Relaxed structures from a DFT study of an adlayer of CHC on Rh(211)

They can include metastable forms and reference structures, such as a clean host or a free molecule. Learned potentials proposed many of the starting structures, and made any amorphous part.

A slab (C16H8Rh72), relaxed in rev-vdW-DF2 with the first 36 atoms held:
96
Lattice="10.4379 0 0 -2.0876 10.227 0 0 0 27.5" pbc="T T F"
Rh 9.394 0.852 6
Rh 7.307 2.557 6
Rh 5.219 4.261 6
Rh 3.131 5.966 6
Rh 1.044 7.67 6
Rh -1.044 9.375 6
Rh 3.479 0 6.778
Rh 1.392 1.704 6.778
Rh -0.696 3.409 6.778
Rh 7.654 5.114 6.778
Rh 5.567 6.818 6.778
Rh 3.479 8.523 6.778
Rh 5.915 0.852 7.556
Rh 3.827 2.557 7.556
Rh 1.74 4.261 7.556
Rh -0.348 5.966 7.556
Rh 8.002 7.67 7.556
Rh 5.915 9.375 7.556
Rh 0 0 8.334
Rh 8.35 1.704 8.334
Rh 6.263 3.409 8.334
Rh 4.175 5.114 8.334
Rh 2.088 6.818 8.334
Rh 0 8.523 8.334
Rh 2.436 0.852 9.112
Rh 0.348 2.557 9.112
Rh 8.698 4.261 9.112
Rh 6.611 5.966 9.112
Rh 4.523 7.67 9.112
Rh 2.436 9.375 9.112
Rh 6.959 0 9.89
Rh 4.871 1.704 9.89
Rh 2.783 3.409 9.89
Rh 0.696 5.114 9.89
Rh -1.392 6.818 9.89
Rh 6.959 8.523 9.89
Rh 9.392 0.853 10.629
Rh 7.307 2.551 10.608
Rh 5.23 4.261 10.634
Rh 3.131 5.963 10.623
Rh 1.038 7.663 10.603
Rh -1.04 9.373 10.635
Rh 1.386 1.723 11.439
Rh -0.692 3.402 11.437
Rh 5.572 6.838 11.428
Rh 3.481 8.519 11.433
Rh 1.389 10.226 11.417
Rh 7.633 5.107 11.464
Rh 5.929 0.859 12.163
Rh 3.821 2.555 12.192
Rh 1.732 4.241 12.226
Rh -0.342 5.982 12.167
Rh 7.986 7.663 12.215
Rh 5.907 9.352 12.236
Rh 2.088 6.832 12.948
Rh 8.357 1.71 12.971
Rh 6.246 3.309 13.009
Rh 4.203 5.162 13.032
Rh -0.017 8.445 12.985
Rh 10.414 0.034 13.06
Rh 8.74 4.232 13.71
Rh 2.422 9.396 13.678
Rh 2.378 0.819 13.785
Rh 6.639 5.846 13.927
Rh 4.383 7.717 14.283
Rh 0.315 2.579 14.439
C 5.459 4.342 14.48
Rh 0.795 5.229 14.55
C 3.194 6.166 14.521
C -0.768 9.507 14.462
Rh 7.056 0.1 14.578
C 9.472 1.109 14.567
Rh 2.918 3.596 14.735
Rh 8.977 6.783 14.79
Rh 4.693 1.655 14.865
Rh 7.195 8.722 14.877
C 5.929 7.239 15.319
C 2.732 1.686 15.522
C 4.867 3.633 15.534
C -0.863 5.037 15.524
C 2.537 5.458 15.54
C -1.274 8.75 15.518
C 3.268 10.138 15.495
C 8.803 0.371 15.561
C 9.329 3.678 15.632
C 3.054 8.77 15.566
C 7.051 6.707 15.898
C 1.678 2.411 16.03
H 2.492 8.2 16.314
H 8.746 3.128 16.379
H 8.812 0.618 16.631
H 5.01 3.855 16.599
H 2.588 5.684 16.613
H -1.017 8.903 16.574
H 7.173 6.281 16.897
H 1.429 2.706 17.053

A slab (C16H8Rh72), relaxed in rev-vdW-DF2 with the first 36 atoms held:
96
Lattice="10.4379 0 0 -2.0876 10.227 0 0 0 27.5" pbc="T T F"
Rh 9.394 0.852 6
Rh 7.307 2.557 6
Rh 5.219 4.261 6
Rh 3.131 5.966 6
Rh 1.044 7.67 6
Rh -1.044 9.375 6
Rh 3.479 0 6.778
Rh 1.392 1.704 6.778
Rh -0.696 3.409 6.778
Rh 7.654 5.114 6.778
Rh 5.567 6.818 6.778
Rh 3.479 8.523 6.778
Rh 5.915 0.852 7.556
Rh 3.827 2.557 7.556
Rh 1.74 4.261 7.556
Rh -0.348 5.966 7.556
Rh 8.002 7.67 7.556
Rh 5.915 9.375 7.556
Rh 0 0 8.334
Rh 8.35 1.704 8.334
Rh 6.263 3.409 8.334
Rh 4.175 5.114 8.334
Rh 2.088 6.818 8.334
Rh 0 8.523 8.334
Rh 2.436 0.852 9.112
Rh 0.348 2.557 9.112
Rh 8.698 4.261 9.112
Rh 6.611 5.966 9.112
Rh 4.523 7.67 9.112
Rh 2.436 9.375 9.112
Rh 6.959 0 9.89
Rh 4.871 1.704 9.89
Rh 2.783 3.409 9.89
Rh 0.696 5.114 9.89
Rh -1.392 6.818 9.89
Rh 6.959 8.523 9.89
Rh 9.395 0.854 10.626
Rh 7.307 2.551 10.603
Rh 5.222 4.26 10.632
Rh 3.133 5.967 10.626
Rh 1.045 7.665 10.603
Rh -1.041 9.373 10.632
Rh 3.454 0.004 11.438
Rh 1.391 1.722 11.436
Rh -0.691 3.403 11.438
Rh 7.63 5.118 11.438
Rh 5.566 6.835 11.436
Rh 3.484 8.517 11.438
Rh 5.926 0.866 12.166
Rh 3.822 2.554 12.205
Rh 1.736 4.237 12.227
Rh -0.336 5.98 12.166
Rh 7.997 7.668 12.205
Rh 5.912 9.35 12.227
Rh 8.348 1.705 12.955
Rh 6.258 3.333 12.977
Rh 2.085 6.819 12.955
Rh -0.005 8.447 12.977
Rh 0.008 0.035 13.059
Rh 4.183 5.148 13.059
Rh 8.699 4.27 13.673
Rh 2.436 9.384 13.674
Rh 2.458 0.79 13.921
Rh 6.633 5.903 13.921
Rh 0.203 2.59 14.302
Rh 4.379 7.704 14.301
C 9.449 1.05 14.543
C 5.509 4.373 14.463
C 3.186 6.164 14.543
C -0.753 9.487 14.463
Rh 7.096 0.07 14.565
Rh 0.833 5.184 14.565
Rh 4.835 1.66 14.766
Rh 9.01 6.773 14.766
Rh 3.037 3.57 14.86
Rh 7.212 8.683 14.86
C 1.73 2.115 15.364
C 5.905 7.229 15.364
C 5.003 3.611 15.518
C -0.851 5.016 15.487
C -1.259 8.724 15.518
C 3.324 10.129 15.487
C 8.827 0.324 15.571
C 9.304 3.66 15.568
C 2.565 5.437 15.571
C 3.041 8.774 15.568
C 2.878 1.64 15.927
C 7.053 6.753 15.926
H 8.72 3.108 16.311
H 2.458 8.221 16.311
H 8.86 0.58 16.638
H 5.258 3.757 16.575
H 2.597 5.694 16.638
H -1.005 8.871 16.575
H 3.06 1.241 16.927
H 7.235 6.354 16.926

A slab (C16H8Rh72), relaxed in rev-vdW-DF2 with the first 36 atoms held:
96
Lattice="10.4379 0 0 -2.0876 10.227 0 0 0 27.5" pbc="T T F"
Rh 9.394 0.852 6
Rh 7.307 2.557 6
Rh 5.219 4.261 6
Rh 3.131 5.966 6
Rh 1.044 7.67 6
Rh -1.044 9.375 6
Rh 3.479 0 6.778
Rh 1.392 1.704 6.778
Rh -0.696 3.409 6.778
Rh 7.654 5.114 6.778
Rh 5.567 6.818 6.778
Rh 3.479 8.523 6.778
Rh 5.915 0.852 7.556
Rh 3.827 2.557 7.556
Rh 1.74 4.261 7.556
Rh -0.348 5.966 7.556
Rh 8.002 7.67 7.556
Rh 5.915 9.375 7.556
Rh 0 0 8.334
Rh 8.35 1.704 8.334
Rh 6.263 3.409 8.334
Rh 4.175 5.114 8.334
Rh 2.088 6.818 8.334
Rh 0 8.523 8.334
Rh 2.436 0.852 9.112
Rh 0.348 2.557 9.112
Rh 8.698 4.261 9.112
Rh 6.611 5.966 9.112
Rh 4.523 7.67 9.112
Rh 2.436 9.375 9.112
Rh 6.959 0 9.89
Rh 4.871 1.704 9.89
Rh 2.783 3.409 9.89
Rh 0.696 5.114 9.89
Rh -1.392 6.818 9.89
Rh 6.959 8.523 9.89
Rh 9.386 0.85 10.624
Rh 7.297 2.546 10.615
Rh 5.23 4.261 10.637
Rh 3.126 5.965 10.623
Rh 1.035 7.666 10.604
Rh -1.038 9.377 10.636
Rh 3.484 0.005 11.417
Rh 1.387 1.729 11.428
Rh -0.695 3.412 11.428
Rh 7.655 5.099 11.426
Rh 5.574 6.833 11.432
Rh 3.495 8.513 11.432
Rh 5.92 0.856 12.171
Rh 3.812 2.556 12.194
Rh 1.72 4.248 12.231
Rh -0.345 5.98 12.169
Rh 7.989 7.657 12.217
Rh 5.911 9.356 12.244
Rh 10.421 0.046 13.029
Rh 8.365 1.705 12.953
Rh 6.241 3.309 13.025
Rh 4.156 5.149 13.021
Rh 2.089 6.845 12.963
Rh -0.021 8.432 13.009
Rh 8.697 4.252 13.708
Rh 2.439 9.361 13.694
Rh 2.365 0.817 13.788
Rh 6.553 5.903 13.826
Rh 0.259 2.57 14.411
Rh 4.457 7.68 14.382
C 5.43 4.365 14.463
C 3.185 6.221 14.55
C -0.792 9.51 14.452
Rh 7.038 0.14 14.584
C 9.429 1.063 14.563
Rh 0.74 5.232 14.551
Rh 2.874 3.608 14.734
Rh 7.163 8.706 14.802
Rh 4.64 1.623 14.906
Rh 8.868 6.758 14.904
C 6.052 7.046 15.401
C 3.141 10.032 15.424
C 2.675 1.704 15.526
C 4.841 3.637 15.501
C -0.93 5.008 15.542
C 2.493 5.482 15.526
C -1.323 8.772 15.509
C 8.799 0.329 15.582
C 9.287 3.644 15.618
C 3.939 9.016 15.913
C 1.614 2.424 16.019
C 7.165 7.117 16.195
H 8.702 3.077 16.351
H 4.997 3.845 16.568
H 2.516 5.701 16.601
H -1.099 8.954 16.568
H 8.866 0.545 16.656
H 1.349 2.719 17.038
H 4.191 8.787 16.953
H 7.31 7.162 17.277

A slab (C16H8Rh72), relaxed in rev-vdW-DF2 with the first 36 atoms held:
96
Lattice="10.4379 0 0 -2.0876 10.227 0 0 0 27.5" pbc="T T F"
Rh 9.394 0.852 6
Rh 7.307 2.557 6
Rh 5.219 4.261 6
Rh 3.131 5.966 6
Rh 1.044 7.67 6
Rh -1.044 9.375 6
Rh 3.479 0 6.778
Rh 1.392 1.704 6.778
Rh -0.696 3.409 6.778
Rh 7.654 5.114 6.778
Rh 5.567 6.818 6.778
Rh 3.479 8.523 6.778
Rh 5.915 0.852 7.556
Rh 3.827 2.557 7.556
Rh 1.74 4.261 7.556
Rh -0.348 5.966 7.556
Rh 8.002 7.67 7.556
Rh 5.915 9.375 7.556
Rh 0 0 8.334
Rh 8.35 1.704 8.334
Rh 6.263 3.409 8.334
Rh 4.175 5.114 8.334
Rh 2.088 6.818 8.334
Rh 0 8.523 8.334
Rh 2.436 0.852 9.112
Rh 0.348 2.557 9.112
Rh 8.698 4.261 9.112
Rh 6.611 5.966 9.112
Rh 4.523 7.67 9.112
Rh 2.436 9.375 9.112
Rh 6.959 0 9.89
Rh 4.871 1.704 9.89
Rh 2.783 3.409 9.89
Rh 0.696 5.114 9.89
Rh -1.392 6.818 9.89
Rh 6.959 8.523 9.89
Rh 9.396 0.855 10.636
Rh 7.308 2.55 10.607
Rh 5.221 4.262 10.628
Rh 3.13 5.963 10.627
Rh 1.045 7.666 10.602
Rh -1.042 9.375 10.639
Rh 3.46 0.003 11.431
Rh 1.391 1.722 11.433
Rh 9.741 3.401 11.436
Rh 7.629 5.12 11.441
Rh 5.564 6.834 11.44
Rh 3.487 8.52 11.438
Rh 5.936 0.868 12.155
Rh 3.817 2.55 12.214
Rh 1.717 4.232 12.238
Rh -0.339 5.981 12.164
Rh 7.99 7.668 12.211
Rh 5.918 9.359 12.222
Rh 2.089 6.826 12.942
Rh 8.352 1.702 12.992
Rh 6.264 3.355 12.961
Rh -0.01 8.45 12.975
Rh 0.012 0.066 13.084
Rh 4.168 5.127 13.06
Rh 8.707 4.264 13.674
Rh 2.43 9.386 13.676
Rh 2.472 0.788 13.898
Rh 6.608 5.861 13.932
Rh 4.381 7.698 14.27
Rh 0.196 2.633 14.537
C 5.439 4.337 14.475
C 3.183 6.163 14.533
C -0.754 9.49 14.467
Rh 7.074 0.069 14.583
C 9.454 1.072 14.588
Rh 4.887 1.718 14.609
Rh 0.796 5.242 14.574
Rh 2.905 3.561 14.845
Rh 8.974 6.787 14.76
Rh 7.192 8.696 14.85
C 5.905 7.228 15.336
C 5.345 0.01 15.48
C 2.023 1.774 15.451
C 4.886 3.567 15.513
C -0.891 5.044 15.499
C -1.278 8.732 15.514
C 8.804 0.321 15.584
C 9.187 3.706 15.608
C 2.54 5.465 15.565
C 3.092 8.861 15.575
C 7.047 6.749 15.913
C 1.454 2.669 16.238
H 8.526 3.203 16.324
H 2.596 8.289 16.366
H 5.128 3.682 16.578
H 2.581 5.724 16.631
H -1.032 8.88 16.573
H 8.823 0.55 16.658
H 7.209 6.36 16.921
H 1.225 2.934 17.263

A slab (C18H9Rh72), relaxed in rev-vdW-DF2 with the first 36 atoms held:
99
Lattice="10.4379 0 0 -2.0876 10.227 0 0 0 27.5" pbc="T T F"
Rh 9.394 0.852 6
Rh 7.307 2.557 6
Rh 5.219 4.261 6
Rh 3.131 5.966 6
Rh 1.044 7.67 6
Rh -1.044 9.375 6
Rh 3.479 0 6.778
Rh 1.392 1.704 6.778
Rh -0.696 3.409 6.778
Rh 7.654 5.114 6.778
Rh 5.567 6.818 6.778
Rh 3.479 8.523 6.778
Rh 5.915 0.852 7.556
Rh 3.827 2.557 7.556
Rh 1.74 4.261 7.556
Rh -0.348 5.966 7.556
Rh 8.002 7.67 7.556
Rh 5.915 9.375 7.556
Rh 0 0 8.334
Rh 8.35 1.704 8.334
Rh 6.263 3.409 8.334
Rh 4.175 5.114 8.334
Rh 2.088 6.818 8.334
Rh 0 8.523 8.334
Rh 2.436 0.852 9.112
Rh 0.348 2.557 9.112
Rh 8.698 4.261 9.112
Rh 6.611 5.966 9.112
Rh 4.523 7.67 9.112
Rh 2.436 9.375 9.112
Rh 6.959 0 9.89
Rh 4.871 1.704 9.89
Rh 2.783 3.409 9.89
Rh 0.696 5.114 9.89
Rh -1.392 6.818 9.89
Rh 6.959 8.523 9.89
Rh 9.382 0.856 10.625
Rh 7.318 2.564 10.595
Rh 5.234 4.26 10.629
Rh 3.126 5.949 10.634
Rh 1.039 7.663 10.616
Rh -1.052 9.378 10.621
Rh 3.48 0.018 11.41
Rh 1.379 1.718 11.44
Rh -0.663 3.421 11.431
Rh 7.641 5.125 11.443
Rh 5.559 6.84 11.431
Rh 3.486 8.53 11.44
Rh 5.921 0.864 12.166
Rh 3.83 2.544 12.203
Rh 1.75 4.244 12.247
Rh -0.352 5.952 12.163
Rh 7.972 7.671 12.186
Rh 5.892 9.373 12.249
Rh 10.377 0.029 13.039
Rh 8.37 1.739 12.952
Rh 6.271 3.301 12.986
Rh 4.219 5.144 13.023
Rh 2.131 6.796 13.009
Rh -0.058 8.456 13.005
Rh 8.757 4.274 13.723
Rh 2.33 0.858 13.811
Rh 2.376 9.354 13.768
Rh 6.689 5.871 13.921
C 5.521 4.348 14.437
Rh 4.432 7.695 14.434
C -0.866 9.553 14.445
Rh 0.301 2.561 14.459
C 1.195 7.885 14.46
Rh 7.007 0.147 14.567
C 9.402 1.147 14.578
C 3.307 6.108 14.575
Rh 3.012 3.525 14.748
Rh 0.831 5.296 14.755
Rh 7.152 8.706 14.88
Rh 4.671 1.564 15.003
Rh -1.384 6.802 15.082
C 6.021 7.168 15.402
C 1.895 1.904 15.455
C 4.976 3.598 15.479
C 9.414 4.768 15.497
C 3.15 9.962 15.503
C 8.769 0.359 15.557
C 2.694 5.339 15.596
C 0.649 7.185 15.556
C -1.399 8.871 15.56
C 7.086 6.495 15.94
C -0.156 3.851 16.037
C 4.04 9.026 15.984
C 3.009 2.022 16.247
H 5.165 3.813 16.54
H 8.818 0.577 16.633
H 0.922 7.399 16.599
H -1.192 9.174 16.597
H 2.854 5.524 16.667
H 7.112 5.898 16.857
H 4.429 8.884 16.995
H 0.118 3.645 17.075
H 3.123 2.19 17.322

A slab (C18H9Rh72), relaxed in rev-vdW-DF2 with the first 36 atoms held:
99
Lattice="10.4379 0 0 -2.0876 10.227 0 0 0 27.5" pbc="T T F"
Rh 9.394 0.852 6
Rh 7.307 2.557 6
Rh 5.219 4.261 6
Rh 3.131 5.966 6
Rh 1.044 7.67 6
Rh -1.044 9.375 6
Rh 3.479 0 6.778
Rh 1.392 1.704 6.778
Rh -0.696 3.409 6.778
Rh 7.654 5.114 6.778
Rh 5.567 6.818 6.778
Rh 3.479 8.523 6.778
Rh 5.915 0.852 7.556
Rh 3.827 2.557 7.556
Rh 1.74 4.261 7.556
Rh -0.348 5.966 7.556
Rh 8.002 7.67 7.556
Rh 5.915 9.375 7.556
Rh 0 0 8.334
Rh 8.35 1.704 8.334
Rh 6.263 3.409 8.334
Rh 4.175 5.114 8.334
Rh 2.088 6.818 8.334
Rh 0 8.523 8.334
Rh 2.436 0.852 9.112
Rh 0.348 2.557 9.112
Rh 8.698 4.261 9.112
Rh 6.611 5.966 9.112
Rh 4.523 7.67 9.112
Rh 2.436 9.375 9.112
Rh 6.959 0 9.89
Rh 4.871 1.704 9.89
Rh 2.783 3.409 9.89
Rh 0.696 5.114 9.89
Rh -1.392 6.818 9.89
Rh 6.959 8.523 9.89
Rh 9.4 0.853 10.632
Rh 7.323 2.561 10.605
Rh 5.221 4.253 10.598
Rh 3.126 5.956 10.609
Rh 1.048 7.674 10.603
Rh -1.046 9.381 10.623
Rh 3.483 0.006 11.435
Rh 7.652 5.133 11.445
Rh 5.579 6.84 11.412
Rh 1.393 1.716 11.451
Rh -0.688 3.397 11.465
Rh 3.507 8.533 11.45
Rh 5.909 0.847 12.207
Rh 3.818 2.558 12.174
Rh 1.726 4.247 12.216
Rh -0.362 5.946 12.171
Rh 7.996 7.66 12.185
Rh 5.925 9.381 12.21
Rh 6.279 3.38 12.968
Rh 4.223 5.145 12.962
Rh 2.084 6.815 12.966
Rh -0.03 8.46 13.011
Rh -0.005 0.052 13.057
Rh 8.405 1.695 13.059
Rh 2.429 9.366 13.817
Rh 2.429 0.816 13.9
Rh 8.724 4.206 13.883
Rh 6.678 5.885 13.977
Rh 4.474 7.674 13.969
C 5.397 4.414 14.434
C 3.284 6.15 14.444
C 7.443 2.74 14.475
C 1.255 7.92 14.481
C -0.866 9.529 14.458
Rh 6.962 0.06 14.639
C 9.558 1.016 14.66
Rh 2.89 3.523 14.666
Rh 0.808 5.271 14.718
Rh 4.843 1.747 14.788
Rh 7.119 8.577 14.769
Rh 0.332 2.511 14.931
Rh -1.319 6.781 15.015
C 5.727 7.242 15.348
C 8.8 0.191 15.535
C 6.797 1.948 15.467
C 4.777 3.687 15.479
C 2.704 5.384 15.485
C 0.661 7.169 15.525
C -1.423 8.803 15.533
C 9.446 4.771 15.613
C 2.125 1.965 15.65
C 3.182 1.099 15.892
C 6.824 6.726 15.946
C -0.097 3.967 16.282
H 7.012 2.099 16.538
H 4.905 3.926 16.545
H 3.26 0.304 16.642
H 8.823 0.347 16.626
H 2.899 5.572 16.55
H 0.914 7.326 16.585
H -1.268 9.08 16.587
H 7.041 6.34 16.941
H 0.284 4.014 17.305

A slab (C18H9Rh72), relaxed in rev-vdW-DF2 with the first 36 atoms held:
99
Lattice="10.4379 0 0 -2.0876 10.227 0 0 0 27.5" pbc="T T F"
Rh 9.394 0.852 6
Rh 7.307 2.557 6
Rh 5.219 4.261 6
Rh 3.131 5.966 6
Rh 1.044 7.67 6
Rh -1.044 9.375 6
Rh 3.479 0 6.778
Rh 1.392 1.704 6.778
Rh -0.696 3.409 6.778
Rh 7.654 5.114 6.778
Rh 5.567 6.818 6.778
Rh 3.479 8.523 6.778
Rh 5.915 0.852 7.556
Rh 3.827 2.557 7.556
Rh 1.74 4.261 7.556
Rh -0.348 5.966 7.556
Rh 8.002 7.67 7.556
Rh 5.915 9.375 7.556
Rh 0 0 8.334
Rh 8.35 1.704 8.334
Rh 6.263 3.409 8.334
Rh 4.175 5.114 8.334
Rh 2.088 6.818 8.334
Rh 0 8.523 8.334
Rh 2.436 0.852 9.112
Rh 0.348 2.557 9.112
Rh 8.698 4.261 9.112
Rh 6.611 5.966 9.112
Rh 4.523 7.67 9.112
Rh 2.436 9.375 9.112
Rh 6.959 0 9.89
Rh 4.871 1.704 9.89
Rh 2.783 3.409 9.89
Rh 0.696 5.114 9.89
Rh -1.392 6.818 9.89
Rh 6.959 8.523 9.89
Rh 9.393 0.845 10.617
Rh 7.311 2.556 10.613
Rh 5.21 4.254 10.625
Rh 3.112 5.959 10.644
Rh 1.037 7.682 10.641
Rh -1.042 9.377 10.606
Rh 3.481 0 11.425
Rh 1.399 1.736 11.418
Rh -0.678 3.413 11.438
Rh 7.659 5.122 11.429
Rh 5.561 6.826 11.437
Rh 3.496 8.525 11.455
Rh 5.911 0.825 12.176
Rh 3.814 2.542 12.169
Rh -0.361 5.968 12.194
Rh 8.02 7.68 12.168
Rh 5.912 9.362 12.232
Rh 1.718 4.264 12.25
Rh 0.02 0.05 12.925
Rh 8.396 1.674 13.004
Rh 6.216 3.324 13.014
Rh 4.123 5.135 13.031
Rh 2.107 6.847 13.049
Rh -0.085 8.521 13.037
Rh 2.399 0.905 13.715
Rh 8.667 4.172 13.799
Rh 6.523 5.945 13.809
Rh 2.375 9.384 13.869
Rh 0.324 2.491 14.502
C 7.457 2.711 14.467
C 5.408 4.416 14.451
C 1.105 7.946 14.496
Rh 7.192 8.57 14.542
C 9.62 0.905 14.557
C 3.24 6.151 14.617
Rh 4.513 7.613 14.634
Rh 7.101 0.129 14.736
Rh 0.777 5.259 14.705
Rh 3.012 3.505 14.813
Rh 8.965 6.624 14.871
Rh 4.881 1.643 15.116
C 1.969 1.794 15.423
C 9.021 0.085 15.531
C 9.405 4.716 15.549
C 6.226 7.015 15.481
C 0.459 7.217 15.5
C 6.917 2.001 15.564
C 4.897 3.724 15.565
C 2.608 5.34 15.601
C 3.188 9.852 15.596
C -0.113 3.834 16.066
C 7.421 7.231 16.149
C 3.058 1.943 16.246
C 4.108 8.995 16.15
H 9.195 0.188 16.61
H 7.207 2.19 16.607
H 5.077 4.02 16.607
H 0.618 7.392 16.573
H 2.712 5.529 16.678
H 0.252 3.696 17.088
H 7.589 7.446 17.211
H 4.463 8.89 17.179
H 3.136 1.997 17.336

A slab (C18H9Rh72), relaxed in rev-vdW-DF2 with the first 36 atoms held:
99
Lattice="10.4379 0 0 -2.0876 10.227 0 0 0 27.5" pbc="T T F"
Rh 9.394 0.852 6
Rh 7.307 2.557 6
Rh 5.219 4.261 6
Rh 3.131 5.966 6
Rh 1.044 7.67 6
Rh -1.044 9.375 6
Rh 3.479 0 6.778
Rh 1.392 1.704 6.778
Rh -0.696 3.409 6.778
Rh 7.654 5.114 6.778
Rh 5.567 6.818 6.778
Rh 3.479 8.523 6.778
Rh 5.915 0.852 7.556
Rh 3.827 2.557 7.556
Rh 1.74 4.261 7.556
Rh -0.348 5.966 7.556
Rh 8.002 7.67 7.556
Rh 5.915 9.375 7.556
Rh 0 0 8.334
Rh 8.35 1.704 8.334
Rh 6.263 3.409 8.334
Rh 4.175 5.114 8.334
Rh 2.088 6.818 8.334
Rh 0 8.523 8.334
Rh 2.436 0.852 9.112
Rh 0.348 2.557 9.112
Rh 8.698 4.261 9.112
Rh 6.611 5.966 9.112
Rh 4.523 7.67 9.112
Rh 2.436 9.375 9.112
Rh 6.959 0 9.89
Rh 4.871 1.704 9.89
Rh 2.783 3.409 9.89
Rh 0.696 5.114 9.89
Rh -1.392 6.818 9.89
Rh 6.959 8.523 9.89
Rh 9.399 0.845 10.627
Rh 7.315 2.549 10.616
Rh 5.21 4.253 10.618
Rh 3.113 5.96 10.636
Rh 1.038 7.684 10.639
Rh -1.04 9.385 10.605
Rh 1.403 1.733 11.42
Rh -0.677 3.406 11.446
Rh 7.664 5.124 11.419
Rh 5.559 6.827 11.429
Rh 3.5 8.525 11.439
Rh 1.394 10.215 11.445
Rh 5.916 0.817 12.202
Rh 3.815 2.549 12.163
Rh 1.718 4.263 12.247
Rh -0.36 5.963 12.19
Rh 8.019 7.69 12.158
Rh 5.919 9.355 12.244
Rh 0.047 0.074 12.939
Rh 8.393 1.653 13.041
Rh 6.225 3.329 12.993
Rh 4.13 5.158 13.021
Rh 2.114 6.849 13.048
Rh -0.087 8.51 13.01
Rh 2.503 0.894 13.763
Rh 8.652 4.173 13.784
Rh 6.566 5.918 13.776
Rh 2.357 9.382 13.882
C 5.397 4.436 14.417
C 7.451 2.698 14.467
C 1.073 7.934 14.48
C 9.645 0.895 14.592
Rh 0.293 2.524 14.555
C 3.257 6.179 14.599
Rh 7.233 8.581 14.553
Rh 0.772 5.274 14.71
Rh 4.627 7.566 14.65
Rh 7.118 0.112 14.842
Rh 2.925 3.548 14.808
Rh 8.988 6.641 14.844
Rh 4.882 1.777 14.943
C 1.932 1.929 15.456
C 4.828 3.75 15.516
C 9.379 4.74 15.523
C 6.345 6.954 15.451
C 0.447 7.231 15.513
C 3.4 9.207 15.457
C 9.059 0.081 15.573
C 6.856 2.013 15.554
C 2.609 5.387 15.587
C 3.016 1.166 15.809
C -0.155 3.866 16.082
C 7.495 7.248 16.163
C 4.349 8.855 16.307
H 9.261 0.169 16.648
H 3.132 0.431 16.613
H 7.058 2.28 16.603
H 5.009 4.06 16.557
H 0.632 7.412 16.58
H 2.733 5.574 16.664
H 0.199 3.756 17.109
H 7.631 7.486 17.223
H 4.607 8.723 17.351

A slab (C20H10Rh72), relaxed in rev-vdW-DF2 with the first 36 atoms held:
102
Lattice="10.4379 0 0 -2.0876 10.227 0 0 0 27.5" pbc="T T F"
Rh 9.394 0.852 6
Rh 7.307 2.557 6
Rh 5.219 4.261 6
Rh 3.131 5.966 6
Rh 1.044 7.67 6
Rh -1.044 9.375 6
Rh 3.479 0 6.778
Rh 1.392 1.704 6.778
Rh -0.696 3.409 6.778
Rh 7.654 5.114 6.778
Rh 5.567 6.818 6.778
Rh 3.479 8.523 6.778
Rh 5.915 0.852 7.556
Rh 3.827 2.557 7.556
Rh 1.74 4.261 7.556
Rh -0.348 5.966 7.556
Rh 8.002 7.67 7.556
Rh 5.915 9.375 7.556
Rh 0 0 8.334
Rh 8.35 1.704 8.334
Rh 6.263 3.409 8.334
Rh 4.175 5.114 8.334
Rh 2.088 6.818 8.334
Rh 0 8.523 8.334
Rh 2.436 0.852 9.112
Rh 0.348 2.557 9.112
Rh 8.698 4.261 9.112
Rh 6.611 5.966 9.112
Rh 4.523 7.67 9.112
Rh 2.436 9.375 9.112
Rh 6.959 0 9.89
Rh 4.871 1.704 9.89
Rh 2.783 3.409 9.89
Rh 0.696 5.114 9.89
Rh -1.392 6.818 9.89
Rh 6.959 8.523 9.89
Rh 9.382 0.839 10.642
Rh 7.315 2.558 10.613
Rh 5.22 4.269 10.612
Rh 3.121 5.957 10.632
Rh 1.05 7.671 10.612
Rh -1.045 9.383 10.617
Rh 3.489 0.008 11.423
Rh 1.387 1.729 11.441
Rh -0.678 3.417 11.447
Rh 7.657 5.122 11.431
Rh 5.563 6.837 11.453
Rh 3.5 8.521 11.455
Rh 5.914 0.84 12.165
Rh 3.822 2.544 12.159
Rh 1.724 4.248 12.227
Rh -0.365 5.953 12.169
Rh 7.987 7.655 12.182
Rh 5.916 9.37 12.239
Rh -0.004 0.061 13.027
Rh 8.417 1.722 13.032
Rh 6.236 3.358 13.001
Rh 4.146 5.13 13.016
Rh 2.109 6.802 13.021
Rh -0.049 8.462 13.005
Rh 2.395 0.852 13.82
Rh 2.41 9.327 13.831
Rh 8.672 4.233 13.851
Rh 6.525 5.948 13.85
C 7.434 2.755 14.485
C 5.371 4.386 14.46
C 1.174 7.868 14.474
C -0.837 9.57 14.456
C 9.546 1.033 14.63
C 3.233 6.101 14.596
Rh 4.448 7.611 14.639
Rh 7.065 0.123 14.663
Rh 2.903 3.483 14.686
Rh 0.715 5.272 14.714
Rh 7.168 8.611 14.733
Rh 0.308 2.522 14.915
Rh 4.837 1.606 15.02
Rh 8.998 6.802 15.081
C 6.851 2.012 15.536
C 4.787 3.67 15.53
C 6.103 6.968 15.524
C -1.393 8.862 15.538
C 8.879 0.194 15.571
C 2.868 1.607 15.584
C 9.322 4.838 15.61
C 2.572 5.287 15.555
C 0.598 7.149 15.551
C 3.169 9.88 15.571
C 4.075 9.008 16.126
C 1.87 2.284 16.233
C -0.243 3.994 16.248
C 7.226 7.169 16.282
H 7.131 2.139 16.591
H 4.874 3.97 16.583
H 2.698 5.426 16.637
H 0.885 7.309 16.599
H -1.272 9.161 16.588
H 8.97 0.34 16.657
H 4.463 8.948 17.147
H 1.84 2.616 17.277
H 0.09 4.019 17.291
H 7.348 7.363 17.352
